Relaxed point defects in ScPO4 (I41/amd)

Each is one defect in a periodic cell, named by the atoms that it adds and removes. Nearby atoms may have rearranged, and its site needn't be the most stable one. Unless it was free, the lattice is the bulk crystal's, which may come from another functional.

One interstitial Ni atom (NiO64P16Sc16, charge +2, atomic moments summing to 2 μB), loosely relaxed in r2SCAN:
97
Lattice="6.5904 -6.5904 5.7934 6.5904 6.5904 5.7934 -6.5904 -6.5904 5.7934" pbc="T T T"
Ni 1.647 0.086 1.449
O -1.184 -1.688 2.641
O 1.201 -1.524 2.614
P -0.005 -1.617 3.617
Sc 3.379 1.674 3.678
O 3.301 -2.845 4.117
O 3.317 -0.471 4.078
O 0.079 -2.816 4.553
O -0.032 -0.429 4.576
Sc 0.033 -4.942 5.057
P 3.299 -1.639 5.08
O 4.45 -4.929 5.53
O -2.082 -4.844 5.488
O 2.108 1.633 5.506
O 2.093 -4.951 5.56
O 4.483 1.659 5.558
O -4.49 -5.073 5.77
O 2.107 -1.628 6.04
O 4.482 -1.637 6.051
P -3.157 -4.876 6.54
P 3.281 -4.937 6.529
Sc 0.002 -1.65 6.525
Sc 6.588 -1.624 6.527
P 3.276 1.646 6.509
Sc 6.423 4.795 6.455
O -0.023 -6.12 6.995
O 6.347 -6.12 6.991
O 0.008 -3.75 6.996
O 6.491 -3.732 6.968
O 6.582 0.449 6.99
O 6.615 2.812 6.994
O -3.053 -6.123 7.5
O 3.314 -6.122 7.501
O -3.2 -3.733 7.527
O 3.286 -3.75 7.498
O 3.273 0.464 7.486
O 3.259 2.832 7.481
Sc -3.131 -8.387 8.039
Sc 3.275 -8.23 7.98
P 0.012 -4.936 7.968
P 6.451 -4.876 7.956
Sc 3.29 -1.649 7.971
P 6.591 1.624 7.968
O 1.212 -8.224 8.446
O -1.191 -1.641 8.446
O 7.764 -1.649 8.434
O -1.14 -8.267 8.451
O 5.386 -1.669 8.465
O 1.185 -1.622 8.454
O 7.788 -5.073 8.718
O 1.199 -4.952 8.935
O 7.775 1.621 8.94
O 5.4 1.65 8.924
O -1.16 -4.926 8.965
O 5.377 -4.847 9.009
P 0.043 -8.242 9.429
Sc 3.259 -4.942 9.437
P 6.586 -1.659 9.419
P -0.006 -1.639 9.414
Sc 9.863 1.619 9.432
Sc 3.312 1.653 9.363
O 3.256 -9.446 9.906
O 3.309 -7.064 9.893
O 3.209 -2.817 9.938
O 9.841 -2.839 9.892
O 9.869 -0.465 9.897
O 3.329 -0.43 9.921
O 0.035 -9.428 10.395
O 0.014 -7.055 10.391
O 6.633 -2.857 10.382
O -0.004 -2.845 10.378
O -0.028 -0.471 10.416
O 6.573 -0.474 10.396
Sc -0.09 -11.505 10.818
P 3.297 -8.249 10.87
Sc 0.019 -4.97 10.856
Sc 6.566 -4.937 10.928
P 9.837 -1.653 10.859
P 3.297 -1.62 10.877
O 2.106 -4.971 11.349
O 4.48 -4.938 11.364
O 4.496 -8.257 11.825
O 11.022 -1.682 11.834
O 8.671 -1.631 11.844
O 2.117 -8.243 11.852
O 4.476 -1.694 11.852
O 2.09 -1.524 11.879
P 3.289 -4.966 12.321
Sc 6.607 -1.638 12.307
O 6.605 -6.127 12.802
O 6.622 -3.756 12.806
O 3.3 -6.141 13.298
O 3.263 -3.779 13.297
Sc 3.294 -8.215 13.761
P 6.604 -4.943 13.776
O 5.399 -4.93 14.73
O 7.77 -4.956 14.781

One interstitial Ni atom (NiO64P16Sc16, charge +4), loosely relaxed in r2SCAN:
97
Lattice="6.5904 -6.5904 5.7934 6.5904 6.5904 5.7934 -6.5904 -6.5904 5.7934" pbc="T T T"
Ni 1.646 0.122 1.451
O -1.162 -1.645 2.623
O 1.242 -1.399 2.585
P -0.003 -1.553 3.609
Sc 3.427 1.685 3.733
O 3.309 -2.855 4.134
O 3.334 -0.477 4.092
O 0.152 -2.781 4.485
O -0.02 -0.383 4.573
Sc 0.056 -4.957 5.044
P 3.307 -1.643 5.096
O -2.122 -4.888 5.492
O 2.105 1.639 5.486
O 4.462 -4.967 5.567
O 2.102 -4.938 5.569
O 4.493 1.674 5.559
O -4.549 -5.175 5.928
O 2.111 -1.63 6.049
O 4.49 -1.646 6.063
Sc 6.372 4.751 6.41
Sc 0.012 -1.647 6.534
Sc 6.589 -1.605 6.527
P 3.271 1.653 6.494
P -3.138 -4.88 6.576
P 3.276 -4.939 6.551
O 6.464 -3.751 6.944
O 6.421 -6.174 6.96
O -0.011 -6.122 6.97
O -0.008 -3.754 6.969
O 6.573 0.453 6.993
O 6.649 2.82 7.003
O -3.129 -6.175 7.53
O 3.304 -6.122 7.524
O 3.3 -3.755 7.528
O 3.272 0.47 7.466
O 3.255 2.841 7.463
O -3.172 -3.751 7.551
P 0.017 -4.939 7.944
P 6.433 -4.881 7.917
Sc 3.261 -8.223 7.981
Sc 3.28 -1.647 7.959
P 6.605 1.625 7.969
Sc -3.081 -8.43 8.087
O 1.222 -8.22 8.447
O 7.75 -1.672 8.426
O -1.198 -1.648 8.43
O 1.18 -1.627 8.447
O -1.122 -8.259 8.457
O 5.366 -1.691 8.479
O 7.846 -5.175 8.561
O -1.171 -4.968 8.927
O 1.19 -4.938 8.927
O 7.784 1.599 8.946
O 5.415 1.67 8.93
O 5.42 -4.889 9.004
Sc 3.349 1.669 9.284
P 0.063 -8.239 9.436
Sc 3.236 -4.958 9.449
P 6.576 -1.674 9.418
P -0.017 -1.642 9.399
Sc 9.853 1.606 9.435
O 3.247 -9.475 9.92
O 3.314 -7.081 9.892
O 9.832 -2.837 9.889
O 9.853 -0.464 9.89
O 3.321 -0.386 9.918
O 3.137 -2.782 10.01
O 0.049 -9.428 10.399
O 0.03 -7.054 10.398
O -0.018 -2.854 10.362
O 6.633 -2.883 10.373
O -0.046 -0.477 10.403
O 6.567 -0.489 10.394
Sc -0.137 -11.496 10.762
P 3.306 -8.264 10.872
Sc 0.029 -4.984 10.853
P 3.295 -1.554 10.885
P 9.818 -1.649 10.852
Sc 6.531 -4.921 11.005
O 2.098 -4.994 11.342
O 4.466 -4.921 11.357
O 4.518 -8.278 11.808
O 11.003 -1.67 11.832
O 8.66 -1.628 11.842
O 2.133 -8.259 11.864
O 4.451 -1.646 11.874
O 2.047 -1.392 11.903
P 3.276 -4.965 12.32
Sc 6.62 -1.632 12.308
O 6.607 -6.121 12.821
O 6.627 -3.75 12.826
O 3.309 -6.136 13.297
O 3.231 -3.769 13.283
Sc 3.293 -8.195 13.761
P 6.61 -4.939 13.794
O 5.388 -4.916 14.729
O 7.776 -4.954 14.802

One interstitial Ni atom (NiO64P16Sc16, charge -2), loosely relaxed in r2SCAN:
97
Lattice="6.5904 -6.5904 5.7934 6.5904 6.5904 5.7934 -6.5904 -6.5904 5.7934" pbc="T T T"
O -1.175 -1.752 2.664
O 1.203 -1.694 2.68
P 0.006 -1.699 3.633
Sc 3.359 1.64 3.599
O 3.308 -2.831 4.119
O 3.283 -0.463 4.194
O 0.002 -2.87 4.626
O -0.004 -0.502 4.59
Sc -0.11 -4.96 5.119
P 3.296 -1.671 5.116
O 4.459 -4.899 5.501
O -2.2 -5.036 5.556
O 2.084 -4.93 5.574
O 2.118 1.654 5.587
O 4.51 1.668 5.566
O 2.107 -1.693 6.084
O 4.484 -1.668 6.083
P -3.511 -5.025 6.505
P 3.304 -4.922 6.503
Sc -0.008 -1.652 6.518
Sc 6.594 -1.702 6.527
P 3.312 1.654 6.528
Sc 6.484 4.864 6.519
Ni -5.149 -6.272 6.677
O 0.002 -6.128 7.044
O 0.002 -3.758 6.998
O 6.539 -3.763 6.993
O 6.606 0.424 7.013
O 6.611 2.792 7.002
O 6.156 -6.301 7.059
O 3.327 -6.114 7.473
O -3.347 -3.784 7.505
O 3.328 -3.744 7.498
O 3.326 0.459 7.484
O 3.315 2.853 7.489
O -2.88 -6.132 7.755
P 6.729 -5.019 7.907
Sc 3.319 -8.201 7.957
Sc -3.238 -8.138 8.034
P 0.043 -4.923 7.997
Sc 3.286 -1.619 7.987
P 6.609 1.611 7.983
O -1.154 -8.261 8.436
O -1.204 -1.693 8.435
O 7.76 -1.659 8.446
O 1.167 -1.649 8.439
O 1.212 -8.232 8.46
O 5.386 -1.635 8.47
O 1.266 -4.931 8.919
O 5.419 1.635 8.945
O 5.499 -4.935 8.957
O -1.083 -4.84 9.026
O 7.789 1.626 8.954
O 7.802 -4.891 9.073
P 0.017 -8.222 9.419
Sc 3.406 -4.907 9.395
P -0.021 -1.651 9.41
P 6.579 -1.642 9.426
Sc 9.888 1.654 9.415
Sc 3.295 1.756 9.442
O 3.439 -9.288 9.797
O 3.322 -6.964 9.902
O 3.262 -2.798 9.922
O 9.85 -2.827 9.884
O 9.867 -0.456 9.886
O 3.251 -0.429 9.878
O -0.024 -9.393 10.392
O -0.002 -7.029 10.375
O 0.015 -2.827 10.397
O 6.573 -2.807 10.415
O -0.059 -0.457 10.352
O 6.594 -0.449 10.393
Sc 0.101 -11.49 10.844
P 3.328 -8.179 10.839
Sc 6.607 -4.937 10.818
P 9.845 -1.644 10.847
Sc 0.041 -4.944 10.875
P 3.284 -1.592 10.868
O 2.17 -10.933 11.03
O 2.118 -4.918 11.341
O 4.486 -4.904 11.342
O 2.12 -8.207 11.785
O 4.487 -8.212 11.844
O 11.025 -1.685 11.822
O 2.075 -1.553 11.847
O 4.466 -1.607 11.832
O 8.669 -1.627 11.831
P 3.299 -4.918 12.318
Sc 6.579 -1.645 12.316
O 6.545 -6.142 12.755
O 6.578 -3.75 12.763
O 3.296 -6.121 13.272
O 3.291 -3.727 13.282
Sc 3.279 -8.317 13.729
P 6.566 -4.949 13.721
O 7.769 -4.971 14.652
O 5.387 -4.93 14.695

One interstitial Ni atom (NiO64P16Sc16, charge -1, atomic moments summing to 0.9 μB), loosely relaxed in r2SCAN:
97
Lattice="6.5904 -6.5904 5.7934 6.5904 6.5904 5.7934 -6.5904 -6.5904 5.7934" pbc="T T T"
Ni 1.294 0.128 1.732
O -1.196 -1.661 2.654
O 1.211 -1.712 2.652
P -0.006 -1.631 3.604
Sc 3.28 1.698 3.677
O 3.311 -2.816 4.084
O 3.308 -0.444 4.082
O -0.002 -2.81 4.592
O 0.044 -0.44 4.572
Sc 0.011 -4.908 5.065
P 3.313 -1.629 5.057
O -4.438 -4.903 5.498
O -2.08 -4.921 5.546
O 4.429 -4.843 5.489
O 2.087 -4.922 5.562
O 2.135 1.615 5.621
O 4.502 1.653 5.554
O 2.126 -1.635 6.021
O 4.495 -1.634 6.03
Sc 6.469 4.904 6.358
P -3.277 -4.895 6.494
P 3.296 -4.918 6.508
Sc 6.598 -1.689 6.529
Sc 0.01 -1.635 6.471
O 6.179 -6.365 6.596
P 3.336 1.64 6.552
O 0.004 -6.131 6.992
O 0 -3.766 6.981
O 6.613 -3.734 7.022
O 6.611 0.442 7.005
O 6.587 2.808 6.961
O -3.287 -6.111 7.468
O 3.323 -6.117 7.463
O -3.28 -3.732 7.48
O 3.32 -3.747 7.501
O 3.36 0.454 7.521
O 3.326 2.834 7.513
Sc -3.252 -8.286 7.977
Sc 3.299 -8.227 7.959
P 0.014 -4.945 7.965
Sc 3.306 -1.647 7.957
P 6.599 1.645 7.954
P 6.868 -4.809 8.148
O 1.208 -1.754 8.344
O -1.184 -1.709 8.345
O 1.199 -8.237 8.446
O 5.39 -1.604 8.441
O -1.169 -8.235 8.456
O 7.76 -1.625 8.5
O -1.18 -4.962 8.928
O 1.212 -4.955 8.922
O 5.418 1.669 8.934
O 7.79 1.678 8.925
O 5.527 -4.878 9.003
O 7.839 -4.282 9.295
P 0.013 -1.722 9.303
P 0.021 -8.253 9.432
Sc 3.401 -4.932 9.395
P 6.55 -1.583 9.445
Sc 3.298 1.66 9.414
Sc 9.889 1.661 9.415
O 3.295 -9.405 9.884
O 3.29 -7.033 9.875
O 3.315 -2.828 9.9
O 9.927 -2.806 9.86
O 3.278 -0.458 9.893
O 9.888 -0.443 9.897
O 0.046 -0.514 10.196
O -0.021 -2.895 10.292
O 0.011 -9.437 10.393
O 0.02 -7.057 10.391
O 6.57 -0.371 10.379
O 6.424 -2.701 10.488
Sc 0.026 -4.975 10.848
P 9.847 -1.645 10.847
Sc -0.049 -11.637 10.939
P 3.295 -8.217 10.85
Sc 6.605 -4.848 10.92
P 3.282 -1.64 10.868
O 2.12 -4.942 11.329
O 4.491 -4.95 11.349
O 2.118 -8.222 11.838
O 4.486 -8.209 11.807
O 2.085 -1.661 11.824
O 8.648 -1.653 11.797
O 11 -1.713 11.837
O 4.451 -1.605 11.863
P 3.296 -4.95 12.305
Sc 6.566 -1.612 12.331
O 6.596 -6.129 12.802
O 6.585 -3.745 12.821
O 3.288 -6.131 13.282
O 3.31 -3.765 13.279
Sc 3.293 -8.223 13.751
P 6.6 -4.948 13.784
O 5.4 -4.952 14.736
O 7.8 -4.944 14.724

One interstitial Ni atom (NiO64P16Sc16, charge +1, atomic moments summing to 1 μB), loosely relaxed in r2SCAN:
97
Lattice="6.5904 -6.5904 5.7934 6.5904 6.5904 5.7934 -6.5904 -6.5904 5.7934" pbc="T T T"
O -1.191 -1.685 2.647
O 1.195 -1.537 2.607
P -0.002 -1.611 3.607
Sc 3.323 1.674 3.66
O 3.284 -2.828 4.104
O 3.309 -0.454 4.078
O 0.083 -2.804 4.559
O -0.034 -0.423 4.569
Sc 0.032 -4.917 5.056
P 3.297 -1.628 5.069
O 2.1 -4.95 5.543
O 4.461 -4.91 5.525
O -2.077 -4.837 5.501
O 2.115 1.647 5.539
O 4.485 1.661 5.551
O -4.47 -5.035 5.655
O 2.111 -1.608 6.039
O 4.485 -1.635 6.035
P -3.19 -4.873 6.524
P 3.285 -4.93 6.515
Sc 0.005 -1.626 6.513
Sc 6.596 -1.617 6.524
P 3.294 1.655 6.521
Sc 6.478 4.843 6.465
Ni -4.99 -6.588 7.014
O -0.019 -6.104 6.99
O 0.008 -3.732 6.993
O 6.577 -3.713 6.982
O 6.588 0.46 6.988
O 6.607 2.823 6.985
O 6.349 -6.071 7.051
O -3.102 -6.1 7.484
O 3.31 -6.115 7.487
O -3.26 -3.722 7.506
O 3.273 -3.741 7.475
O 3.298 0.47 7.497
O 3.283 2.84 7.493
Sc -3.189 -8.337 8.002
Sc 3.285 -8.227 7.973
P 0.002 -4.919 7.964
P 6.507 -4.841 8.006
Sc 3.301 -1.646 7.959
P 6.594 1.641 7.961
O -1.158 -8.246 8.449
O 1.203 -8.21 8.441
O -1.188 -1.614 8.431
O 5.404 -1.629 8.446
O 7.776 -1.625 8.448
O 1.191 -1.625 8.453
O -1.177 -4.913 8.949
O 1.19 -4.935 8.933
O 7.731 -4.899 8.942
O 7.781 1.642 8.929
O 5.408 1.662 8.927
O 5.351 -4.809 8.992
P 0.028 -8.226 9.42
Sc 3.276 -4.943 9.419
P -0.007 -1.628 9.407
P 6.589 -1.621 9.42
Sc 3.308 1.648 9.387
Sc 9.875 1.638 9.418
O 3.252 -9.435 9.9
O 3.309 -7.056 9.886
O 3.32 -2.843 9.863
O 9.861 -2.825 9.889
O 3.309 -0.459 9.923
O 9.881 -0.453 9.894
O 0.028 -9.413 10.389
O 0.009 -7.04 10.386
O -0.03 -2.834 10.361
O 6.6 -2.801 10.402
O -0.015 -0.456 10.404
O 6.58 -0.43 10.387
Sc -0.069 -11.493 10.84
P 3.327 -1.679 10.849
P 3.296 -8.24 10.863
Sc 0.011 -4.946 10.853
Sc 6.58 -4.903 10.885
P 9.854 -1.64 10.859
O 2.112 -4.943 11.344
O 4.484 -4.942 11.357
O 4.494 -8.253 11.819
O 2.116 -8.221 11.844
O 2.123 -1.75 11.815
O 4.496 -1.677 11.842
O 11.033 -1.657 11.837
O 8.678 -1.627 11.835
P 3.297 -4.955 12.316
Sc 6.603 -1.622 12.307
O 6.609 -6.114 12.793
O 6.615 -3.74 12.803
O 3.294 -6.138 13.288
O 3.299 -3.778 13.304
Sc 3.296 -8.209 13.76
P 6.604 -4.931 13.767
O 5.407 -4.928 14.732
O 7.776 -4.941 14.764

One interstitial Ni atom (NiO64P16Sc16, charge +3, atomic moments summing to 1 μB), loosely relaxed in r2SCAN:
97
Lattice="6.5904 -6.5904 5.7934 6.5904 6.5904 5.7934 -6.5904 -6.5904 5.7934" pbc="T T T"
Ni 1.646 0.162 1.453
O -1.174 -1.675 2.633
O 1.217 -1.46 2.599
P 0.001 -1.592 3.61
Sc 3.399 1.686 3.716
O 3.303 -2.852 4.125
O 3.325 -0.472 4.08
O 0.109 -2.801 4.528
O -0.031 -0.41 4.573
Sc 0.051 -4.944 5.052
P 3.301 -1.64 5.084
O -2.096 -4.869 5.496
O 2.108 1.636 5.5
O 2.105 -4.952 5.562
O 4.467 -4.959 5.558
O 4.488 1.666 5.56
O -4.527 -5.082 5.836
O 2.11 -1.625 6.043
O 4.484 -1.641 6.054
Sc 6.418 4.767 6.442
P -3.158 -4.857 6.542
P 3.282 -4.943 6.543
Sc 0.007 -1.652 6.525
Sc 6.586 -1.612 6.524
P 3.275 1.648 6.505
O 6.43 -6.152 6.997
O -0.02 -6.124 6.978
O 0.003 -3.754 6.985
O 6.467 -3.741 6.951
O 6.58 0.449 6.991
O 6.634 2.811 6.998
O -3.138 -6.153 7.497
O 3.311 -6.125 7.516
O 3.289 -3.754 7.511
O -3.175 -3.742 7.543
O 3.276 0.466 7.478
O 3.26 2.834 7.475
Sc 3.271 -8.228 7.983
P 0.01 -4.942 7.953
P 6.449 -4.856 7.952
Sc 3.284 -1.652 7.97
P 6.6 1.621 7.969
Sc -3.127 -8.415 8.053
O 1.212 -8.221 8.443
O 7.76 -1.662 8.43
O -1.192 -1.643 8.441
O -1.14 -8.263 8.45
O 5.38 -1.679 8.467
O 1.182 -1.623 8.451
O 7.819 -5.082 8.657
O -1.176 -4.958 8.937
O 1.187 -4.952 8.933
O 7.781 1.607 8.943
O 5.409 1.655 8.928
O 5.389 -4.87 8.999
Sc 3.332 1.653 9.321
P 0.045 -8.24 9.427
Sc 3.241 -4.945 9.443
P 6.583 -1.668 9.417
P -0.009 -1.64 9.41
Sc 9.86 1.611 9.435
O 3.251 -9.465 9.914
O 3.309 -7.074 9.895
O 9.843 -2.837 9.895
O 9.868 -0.465 9.896
O 3.324 -0.41 9.922
O 3.181 -2.801 9.966
O 0.037 -9.427 10.392
O 0.015 -7.055 10.392
O -0.01 -2.852 10.37
O 6.632 -2.874 10.374
O -0.034 -0.472 10.415
O 6.573 -0.483 10.394
Sc -0.109 -11.495 10.78
P 3.299 -8.259 10.872
Sc 0.023 -4.979 10.853
P 3.29 -1.593 10.884
P 9.836 -1.65 10.861
Sc 6.549 -4.937 10.967
O 2.101 -4.983 11.345
O 4.472 -4.935 11.36
O 4.502 -8.269 11.821
O 11.022 -1.674 11.837
O 8.67 -1.63 11.845
O 2.122 -8.255 11.858
O 4.464 -1.677 11.862
O 2.074 -1.46 11.895
P 3.282 -4.97 12.319
Sc 6.611 -1.637 12.304
O 6.605 -6.126 12.808
O 6.622 -3.755 12.812
O 3.302 -6.142 13.297
O 3.248 -3.781 13.292
Sc 3.296 -8.203 13.764
P 6.606 -4.943 13.78
O 5.395 -4.925 14.728
O 7.773 -4.954 14.787

One interstitial Ni atom (NiO168P42Sc42), loosely relaxed in r2SCAN:
253
Lattice="0 13.1808 5.7934 13.1808 6.5904 0 3.2952 3.2952 -14.4835" pbc="T T T"
P 6.628 5.05 -13.794
O 16.067 10.298 -13.399
O 6.633 6.185 -12.781
O 13.182 10.348 -12.808
P 3.392 4.905 -12.296
Sc 13.16 8.239 -12.311
Sc 6.583 8.275 -12.302
P 9.888 11.538 -12.306
O 4.476 8.223 -11.818
O 11.064 8.244 -11.832
O 8.692 8.251 -11.832
O 15.288 14.825 -11.84
O 8.701 11.54 -11.331
O 11.078 11.535 -11.339
O 15.356 11.495 -11.316
O 4.497 5.207 -11.172
P 3.283 8.243 -10.854
P 9.878 8.244 -10.86
Sc 6.591 11.547 -10.859
Sc 13.22 11.528 -10.872
Sc 6.589 4.995 -10.809
O 6.612 7.073 -10.376
O 6.585 9.443 -10.377
O 13.178 9.422 -10.395
O 13.188 13.64 -10.384
O 6.574 13.66 -10.369
O 13.179 16.012 -10.388
O 3.327 2.815 -9.915
O 9.876 7.055 -9.892
O 3.29 9.441 -9.896
O 9.882 9.428 -9.887
O 9.877 13.648 -9.885
O 9.883 16.019 -9.887
O 16.453 20.204 -9.919
O 3.239 7.089 -9.847
Sc 3.298 4.967 -9.413
P 13.176 8.239 -9.416
P 6.592 8.257 -9.404
Sc 3.292 11.51 -9.422
Sc 9.894 11.536 -9.415
P 6.586 14.848 -9.404
P 13.179 14.827 -9.413
O 5.419 4.942 -8.895
O 7.788 4.948 -8.928
O 5.402 11.537 -8.934
O 7.776 11.537 -8.936
O 11.994 11.534 -8.942
O 14.365 11.532 -8.938
O 11.997 18.122 -8.938
O 14.365 18.121 -8.94
O 7.83 18.162 -8.93
O 14.308 21.373 -8.452
O 5.403 8.242 -8.438
O 11.99 8.243 -8.443
O 14.364 8.244 -8.448
O 7.776 8.259 -8.432
O 7.765 14.844 -8.424
O 11.988 14.825 -8.446
O 14.358 14.839 -8.432
O 5.387 14.853 -8.424
Sc 3.288 8.233 -7.961
Sc 9.882 8.243 -7.964
P 6.59 11.527 -7.966
P 13.177 11.534 -7.968
Sc 3.169 14.73 -8.014
Sc 9.892 14.833 -7.966
P 13.181 18.122 -7.964
P 6.611 4.945 -7.941
O 3.294 3.753 -7.49
O 3.291 6.129 -7.48
O 9.885 6.132 -7.491
O 3.295 10.318 -7.485
O 9.885 10.35 -7.49
O 3.274 12.675 -7.505
O 9.882 12.725 -7.486
O 9.892 16.94 -7.489
O 9.894 19.316 -7.483
Ni 4.67 16.63 -7.309
O 6.612 6.134 -6.974
O 6.589 10.344 -6.992
O 13.176 10.348 -6.995
O 6.596 12.711 -6.989
O 13.178 12.72 -6.993
O 13.177 16.936 -6.993
O 6.553 16.993 -7.033
O 13.175 19.307 -6.991
P 3.295 4.937 -6.517
Sc 6.588 8.238 -6.512
Sc 13.178 8.239 -6.52
P 3.289 11.504 -6.516
P 9.885 11.535 -6.518
Sc 6.628 14.765 -6.486
Sc 13.183 14.827 -6.517
P 9.885 18.126 -6.516
O 2.107 8.235 -6.035
O 4.481 8.233 -6.035
O 8.694 8.242 -6.042
O 11.068 8.24 -6.044
O 4.484 14.707 -6.027
O 8.709 14.834 -6.037
O 11.079 14.83 -6.041
O 15.275 21.368 -6.032
O 8.691 18.117 -5.552
O 2.108 4.939 -5.543
O 4.483 4.941 -5.546
O 4.478 11.527 -5.549
O 8.697 11.534 -5.547
O 11.069 11.536 -5.543
O 11.068 18.125 -5.539
O 15.286 18.103 -5.543
Sc 6.591 4.945 -5.059
P 3.294 8.235 -5.065
P 9.882 8.239 -5.072
Sc 6.588 11.524 -5.062
Sc 13.179 11.53 -5.069
P 3.285 14.788 -5.066
P 9.897 14.829 -5.065
Sc 13.177 18.12 -5.068
O 6.585 7.056 -4.588
O 6.585 9.427 -4.591
O 13.178 9.42 -4.6
O 6.613 13.642 -4.583
O 13.181 13.641 -4.593
O 6.576 16.018 -4.615
O 13.179 16.012 -4.592
O 13.166 20.23 -4.591
O 3.296 2.837 -4.104
O 3.292 7.05 -4.093
O 9.878 7.053 -4.101
O 3.294 9.423 -4.095
O 9.88 9.425 -4.1
O 3.272 13.619 -4.072
O 9.889 13.644 -4.095
O 9.895 16.017 -4.097
Sc 3.293 4.954 -3.624
P 6.582 8.241 -3.617
P 13.178 8.232 -3.627
Sc 3.291 11.524 -3.614
Sc 9.884 11.534 -3.62
P 6.594 14.842 -3.622
P 13.18 14.826 -3.619
Sc 9.891 18.127 -3.621
O 5.399 4.952 -3.15
O 1.183 4.94 -3.145
O 7.768 4.95 -3.147
O 5.402 11.536 -3.147
O 7.773 11.533 -3.147
O 11.99 11.533 -3.148
O 11.993 18.12 -3.145
O 14.365 18.119 -3.146
O 1.183 1.637 -2.658
O 11.985 8.232 -2.661
O 5.409 14.834 -2.651
O 7.78 14.854 -2.653
O 5.395 8.244 -2.647
O 7.767 8.244 -2.646
O 11.993 14.826 -2.648
O 14.366 14.828 -2.647
P 6.581 4.95 -2.173
Sc 3.29 8.247 -2.171
Sc 9.867 8.244 -2.179
P 6.588 11.536 -2.173
P 13.175 11.531 -2.173
Sc 3.294 14.83 -2.178
Sc 9.889 14.832 -2.171
P 13.18 18.121 -2.174
O 3.319 3.789 -1.713
O 9.863 6.124 -1.7
O 3.286 6.155 -1.695
O 3.296 10.35 -1.694
O 9.868 10.355 -1.709
O 3.297 12.721 -1.691
O 9.881 12.725 -1.695
O 9.885 16.94 -1.699
O 6.58 3.762 -1.204
O 6.578 6.137 -1.203
O 13.171 10.344 -1.204
O 6.584 10.351 -1.199
O 6.591 12.724 -1.203
O 13.178 12.716 -1.201
O 6.615 16.938 -1.18
O 13.179 16.934 -1.202
O 13.18 19.309 -1.205
P 3.295 4.966 -0.729
Sc 6.58 8.243 -0.719
Sc 13.134 8.227 -0.725
P 3.296 11.536 -0.721
P 9.88 11.534 -0.728
Sc 6.594 14.83 -0.722
Sc 13.179 14.819 -0.724
P 9.886 18.126 -0.727
O 2.177 1.789 -0.324
O 11.021 8.289 -0.298
O 2.108 14.829 -0.254
O 4.483 14.831 -0.252
O 8.699 14.827 -0.252
O 11.072 14.826 -0.251
O 8.669 8.246 -0.24
O 2.105 8.251 -0.241
O 4.477 8.252 -0.242
O 8.658 4.938 0.239
O 2.108 4.952 0.243
O 4.478 4.972 0.246
O 2.108 11.533 0.249
O 8.697 11.532 0.249
O 11.066 11.527 0.244
O 8.702 18.125 0.25
O 11.073 18.125 0.242
O 4.481 11.534 0.253
Sc 6.573 4.951 0.727
P 9.869 8.248 0.713
P 3.292 8.254 0.729
Sc 6.589 11.533 0.725
Sc 13.18 11.504 0.725
P 3.295 14.83 0.717
P 9.885 14.825 0.72
Sc 13.178 18.116 0.712
O 0.015 2.801 1.188
O 6.581 7.057 1.204
O 6.584 9.43 1.206
O 6.594 13.642 1.197
O 13.187 13.628 1.197
O 6.595 16.014 1.202
O 13.177 16.003 1.194
O 13.176 20.226 1.192
O 3.292 7.068 1.702
O 3.294 9.438 1.705
O 9.894 9.421 1.704
O 3.296 13.645 1.691
O 9.884 13.639 1.693
O 9.886 16.011 1.691
Sc 3.292 11.542 2.17
Sc 9.883 11.53 2.172
P 6.595 14.827 2.171
P 13.182 14.816 2.166
Sc 9.877 18.123 2.161
O 1.183 11.512 2.633
O 11.984 18.101 2.624
O 5.397 11.54 2.655
O 7.772 11.534 2.652
O 1.186 8.235 3.141
O 5.411 14.828 3.142
O 7.782 14.825 3.142
O 11.992 14.815 3.136
P 6.586 11.537 3.624
Sc 9.888 14.822 3.616
Sc 3.305 14.858 3.595
P 13.17 18.102 3.595
O 3.287 12.742 4.115
O 9.844 16.931 4.078
O 13.164 19.285 4.558
Sc 6.615 14.837 5.065
P 9.835 18.112 5.054
